Relaxed point defects in Ag3Ga4O8 (R-3m)

Each is one defect in a periodic cell, named by the atoms that it adds and removes. Nearby atoms may have rearranged, and its site needn't be the most stable one. Unless it was free, the lattice is the bulk crystal's, which may come from another functional.

One O vacancy (Ag18Ga24O47), relaxed in r2SCAN:
89
Lattice="-2.966 -8.562 6.1438 -8.8979 1.7124 6.1438 -2.966 -11.9868 -6.1438" pbc="T T T"
Ga -2.966 -8.572 -3.111
Ga -4.63 -11.029 -2.871
O -5.899 -15.348 -2.069
O -7.347 -12.851 -2.072
O -4.369 -12.8 -2.141
O -2.966 -10.366 -2.131
O -4.418 -7.756 -2.054
O -6.044 -10.22 -2.023
Ag -5.932 -15.413 -0.027
Ag -7.417 -12.85 -0.031
Ag -4.43 -12.839 -0.03
Ag -8.911 -10.256 0.011
Ag -7.408 -7.699 0.015
Ag -4.44 -7.703 -0.005
Ag -1.463 -2.582 -0.006
O -5.939 -15.472 2.016
O -7.468 -12.826 2.01
O -4.433 -12.838 2.023
O -4.475 -7.691 2.037
O -5.926 -5.165 2.028
O -4.395 -2.541 2.005
O -7.399 -18.041 2.074
O -8.897 -15.417 2.133
O -10.424 -12.803 2.063
O -8.958 -10.257 2.073
O -5.934 -10.28 2.13
O -10.396 -7.765 2.079
O -7.391 -7.69 2.06
O -8.901 -5.138 2.133
O -2.967 -5.14 2.131
O -1.435 -2.522 2.058
O -2.902 0.018 2.066
Ga -8.907 -11.985 3.021
Ga -5.938 -11.997 3.048
Ga -5.928 -1.713 3.049
Ga -2.954 -1.707 3.015
Ga -8.93 -17.1 3.088
Ga -10.374 -14.599 3.08
Ga -7.417 -14.559 3.051
Ga -4.455 -14.56 3.054
Ga -7.359 -9.406 3.082
Ga -4.442 -9.427 3.068
Ga -2.975 -6.863 3.075
Ga -8.858 -6.805 3.09
Ga -5.916 -6.837 3.075
Ga -7.405 -4.266 3.061
Ga -4.443 -4.273 3.054
Ga -1.503 -4.334 3.078
Ga -11.865 -12.197 3.262
Ga -10.194 -9.311 3.277
O -5.95 -13.712 3.975
O -10.46 -11.089 4.003
O -2.972 -8.573 4.011
O -5.91 -3.409 3.981
O -11.891 -18.815 4.109
O -13.336 -16.304 4.112
O -10.418 -16.29 4.112
O -11.87 -13.825 4.112
O -8.926 -13.649 4.081
O -4.437 -11.163 4.094
O -7.48 -11.144 4.075
O -8.781 -8.496 4.124
O -5.906 -8.527 4.106
O -10.421 -6.044 4.092
O -7.366 -5.978 4.107
O -4.466 -5.992 4.105
O -8.905 -3.404 4.095
O -7.438 -0.884 4.095
Ag -8.892 -13.693 6.13
Ag -10.403 -11.126 6.115
Ag -7.412 -11.138 6.113
Ag -11.867 -8.589 6.124
Ag -5.916 -8.54 6.15
Ag -10.394 -5.997 6.139
Ag -8.907 -3.434 6.14
Ag -7.437 -0.871 6.14
Ag -13.334 -16.287 6.159
Ag -7.418 -5.983 6.151
Ag -4.464 -6.004 6.151
O -10.406 -11.118 8.168
O -11.869 -8.598 8.177
O -10.36 -5.982 8.181
O -7.438 -5.984 8.199
O -8.899 -3.455 8.191
O -8.902 -8.565 8.272
Ga -11.869 -10.284 9.203
Ga -10.398 -7.716 9.214
Ga -7.47 -7.7 9.224
Ga -8.915 -5.149 9.223
